Orthorhombic Sc2Zr3Ti3P4 from first principles

This crystal was derived from HfTi3P2 (I4mm; itself a constructed crystal) by replacing Hf by Sc, then making a 2 + 2 superlattice of Ti and Zr (100) planes.

Method
We optimised the atoms and lattice with plane-wave r2SCAN in our DFT code, keeping the symmetry. For comparison we relaxed it with the hybrid HSE06 (our DFT code) and PBEsol (our DFT code).

Computing times, on virtual CPUs of a shared Intel Xeon server
Method | k-points | One run
r2SCAN (our DFT code) | 8×4×2 | 2.6 min on 4 CPUs
PBEsol (our DFT code) | 8×4×2 | 3.1 min on 2 CPUs
OFR2 (VASP) | 8×4×2 | not given
HSE06 (our DFT code) | 8×4×2 | 3 min on 12 CPUs
One run is the wall time to compute the 24-atom cell from scratch, at fixed geometry with those k-points, plus any analysis of its bands, orbitals and charges, which differs between methods.

The formation energy's elemental references include orthorhombic P. HSE06 tends to make a metal's bands too wide and its moments too large, so a GGA is often nearer to measurement. The density of states is a broadened average over interpolated bands, and can be 20% or more from the value at the Fermi level itself.

Structure
The crystal is orthorhombic (Pmn21). Its primitive cell in extended XYZ format, in Å:
24
Lattice="0 3.7658 0 0 0 7.4998 14.5231 0 0" pbc="T T T"
P 6.584 0 7.467
P 6.605 0 3.78
P 13.845 1.883 1.908
P 13.866 1.883 5.595
P 2.62 0 7.405
P 2.663 0 3.834
P 9.881 1.883 1.97
P 9.924 1.883 5.541
Zr 9.286 0 7.488
Zr 2.024 1.883 1.887
Zr 4.591 1.883 7.393
Zr 11.852 0 1.982
Zr 11.868 1.883 7.438
Zr 4.606 0 1.937
Ti 9.282 0 3.768
Ti 2.021 1.883 5.607
Ti 4.593 1.883 3.839
Ti 11.855 0 5.536
Ti 11.867 1.883 3.838
Ti 4.605 0 5.536
Sc 14.499 0 7.477
Sc 14.522 0 3.774
Sc 7.238 1.883 1.898
Sc 7.26 1.883 5.601

Properties
Formation energy (eV/atom): r2SCAN gives −1.142, HSE06 gives −1.139, PBEsol gives −1.134
Volume per atom (Å³): r2SCAN gives 17.09, HSE06 gives 16.91, PBEsol gives 16.55
Density of states within 0.4 eV of E_F (states/eV per atom): r2SCAN gives 0.67, HSE06 gives 0.55, PBEsol gives 0.67

It has no band gap in r2SCAN, and the states at the Fermi level are mainly Ti d and Zr d. It has none in HSE06 either.

Stability
At 0 K, the machine-learned potential PET-OMAD-S finds no imaginary vibration in a supercell of 48 atoms.